Relaxed crystal structures

Y4AlN3 (P63/mmc), relaxed in r2SCAN:
{"group": "P6_3/mmc", "cell": {"a": 3.478, "c": 26.678}, "sites": [["Y", "4e", 0, 0, 0.1555], ["Y", "4f", "1/3", "2/3", 0.0517], ["Al", "2c", "1/3", "2/3", 0.25], ["N", "2a", 0, 0, 0], ["N", "4f", "1/3", "2/3", 0.6078]]}

Y2Hf2N3 (R-3m), no spin, relaxed in r2SCAN:
{"group": "R-3m", "cell": {"a": 3.328, "c": 32.713}, "sites": [["Y", "6c", 0, 0, 0.3765], ["Hf", "6c", 0, 0, 0.1261], ["N", "3a", 0, 0, 0], ["N", "6c", 0, 0, 0.2435]]}

Y5Hf3N8 (R-3m), relaxed in r2SCAN:
{"group": "R-3m", "cell": {"a": 6.677, "c": 16.497}, "sites": [["Y", "3a", 0, 0, 0], ["Y", "3b", 0, 0, 0.5], ["Y", "9d", 0.5, 0, 0.5], ["Hf", "9e", 0.5, 0, 0], ["N", "6c", 0, 0, 0.2578], ["N", "18h", 0.1606, 0.8394, 0.5895]]}

Y2ZrN3 (P-3m1), relaxed in PBEsol:
{"group": "P-3m1", "cell": {"a": 3.339, "c": 8.261}, "sites": [["Y", "2d", "1/3", "2/3", 0.3306], ["Zr", "1a", 0, 0, 0], ["N", "1b", 0, 0, 0.5], ["N", "2d", "1/3", "2/3", 0.8489]]}
